Relaxed point defects in Fe2Si3 (P-3m1)

Each is one defect in a periodic cell, named by the atoms that it adds and removes. Nearby atoms may have rearranged, and its site needn't be the most stable one. Unless it was free, the lattice is the bulk crystal's, which may come from another functional.

Ni in place of one Fe atom (Fe27NiSi42), relaxed in r2SCAN:
70
Lattice="3.807 0 -9.2681 7.6139 6.5939 0 1.9035 -9.8908 0" pbc="T T T"
Si 5.718 -3.298 -9.252
Si 9.522 -3.29 -9.25
Si 7.613 0 -9.253
Si 9.521 3.298 -9.243
Fe 7.617 -4.402 -8.562
Fe 11.437 -4.389 -8.562
Fe 5.706 -1.093 -8.562
Fe 9.527 -1.094 -8.562
Fe 7.605 2.207 -8.562
Fe 11.424 2.186 -8.562
Ni 5.715 -7.689 -8.52
Si 9.522 -5.494 -7.608
Si 5.716 -5.426 -7.598
Si 3.81 -2.198 -7.607
Si 7.616 -2.196 -7.609
Si 11.367 -2.229 -7.6
Si 5.769 1.067 -7.598
Si 9.52 1.103 -7.609
Si 5.714 -7.69 -6.259
Si 3.803 -4.389 -6.288
Si 7.629 -4.39 -6.29
Si 5.712 -1.107 -6.288
Si 9.512 -1.09 -6.292
Si 7.624 2.206 -6.289
Si 9.522 5.486 -6.288
Fe 5.716 -5.498 -5.34
Fe 3.811 -2.195 -5.33
Fe 7.615 -2.197 -5.339
Fe 11.433 -2.194 -5.347
Fe 5.707 1.104 -5.34
Fe 9.522 1.104 -5.337
Fe 7.617 4.396 -5.332
Si 3.81 -6.591 -4.622
Si 5.713 -3.297 -4.634
Si 9.523 -3.293 -4.629
Si 3.811 0.002 -4.625
Si 7.616 0.001 -4.628
Si 5.714 3.298 -4.627
Si 9.521 3.3 -4.622
Fe 5.71 -7.691 -3.915
Fe 3.809 -4.394 -3.926
Fe 7.618 -4.389 -3.93
Fe 1.905 -1.094 -3.926
Fe 5.717 -1.099 -3.925
Fe 9.52 -1.099 -3.943
Fe 7.619 2.194 -3.931
Si 3.806 -8.788 -2.971
Si 5.716 -5.489 -2.975
Si 3.81 -2.196 -2.97
Si 7.621 -2.193 -2.969
Si 5.708 1.1 -2.975
Si 9.521 1.096 -2.97
Si 7.619 4.393 -2.975
Si 3.813 -4.393 -1.656
Si 7.631 -4.391 -1.66
Si 1.906 -1.098 -1.655
Si 5.714 -1.096 -1.655
Si 9.521 -1.097 -1.67
Si 3.803 2.21 -1.655
Si 7.613 2.188 -1.661
Fe 1.907 -5.522 -0.684
Fe 5.738 -5.471 -0.708
Fe 3.81 -2.195 -0.699
Fe 7.644 -2.181 -0.681
Fe 1.88 1.116 -0.681
Fe 5.687 1.111 -0.707
Fe 7.623 4.368 -0.709
Si 3.837 -6.574 -0.094
Si 7.591 0.016 -0.092
Si 7.619 6.564 -0.091

Ni in place of one Si atom (Fe28NiSi41, net moment 6.5 μB), relaxed in r2SCAN:
70
Lattice="3.807 0 -9.2681 7.6139 6.5939 0 1.9035 -9.8908 0" pbc="T T T"
Si 5.713 -3.291 -9.235
Si 9.511 -3.297 -9.239
Si 7.616 -0.005 -9.242
Si 9.518 3.297 -9.248
Fe 5.705 -7.69 -8.662
Fe 7.607 -4.406 -8.558
Fe 11.426 -4.389 -8.56
Fe 5.706 -1.09 -8.557
Fe 9.527 -1.101 -8.558
Fe 7.606 2.198 -8.563
Fe 11.426 2.191 -8.561
Si 5.709 -5.511 -7.572
Si 9.514 -5.499 -7.608
Si 3.804 -2.192 -7.608
Si 7.613 -2.198 -7.605
Si 11.437 -2.191 -7.575
Si 5.691 1.109 -7.576
Si 9.524 1.098 -7.608
Ni 5.709 -7.691 -6.378
Si 3.799 -4.374 -6.291
Si 7.626 -4.381 -6.291
Si 5.718 -1.113 -6.289
Si 9.501 -1.097 -6.291
Si 7.635 2.192 -6.293
Si 9.503 5.479 -6.29
Fe 5.712 -5.46 -5.294
Fe 3.803 -2.187 -5.337
Fe 7.614 -2.198 -5.332
Fe 11.395 -2.212 -5.299
Fe 5.736 1.082 -5.299
Fe 9.528 1.098 -5.34
Fe 7.608 4.387 -5.339
Si 3.824 -6.602 -4.684
Si 7.596 -6.606 -4.692
Si 3.806 0.021 -4.685
Si 5.708 -3.284 -4.621
Si 9.511 -3.305 -4.619
Si 7.623 -0.003 -4.622
Si 9.517 3.296 -4.619
Fe 5.71 -7.691 -3.922
Fe 3.804 -4.393 -3.927
Fe 7.622 -4.398 -3.928
Fe 1.904 -1.106 -3.927
Fe 5.705 -1.104 -3.923
Fe 9.513 -1.093 -3.928
Fe 7.616 2.199 -3.931
Si 3.819 -8.799 -2.963
Si 5.71 -5.497 -2.96
Si 3.803 -2.199 -2.969
Si 7.604 -2.203 -2.972
Si 5.704 1.102 -2.961
Si 9.52 1.112 -2.975
Si 7.618 4.39 -2.975
Si 3.812 -4.386 -1.655
Si 7.622 -4.399 -1.659
Si 1.907 -1.109 -1.655
Si 5.701 -1.099 -1.653
Si 9.522 -1.1 -1.695
Si 3.808 2.203 -1.658
Si 7.612 2.195 -1.661
Fe 1.906 -5.491 -0.696
Fe 5.726 -5.482 -0.699
Fe 3.806 -2.198 -0.691
Fe 7.611 -2.2 -0.697
Fe 1.907 1.095 -0.696
Fe 5.697 1.105 -0.699
Fe 7.616 4.378 -0.703
Si 3.835 -6.58 -0.068
Si 7.586 0.016 -0.063
Si 7.615 6.562 -0.066
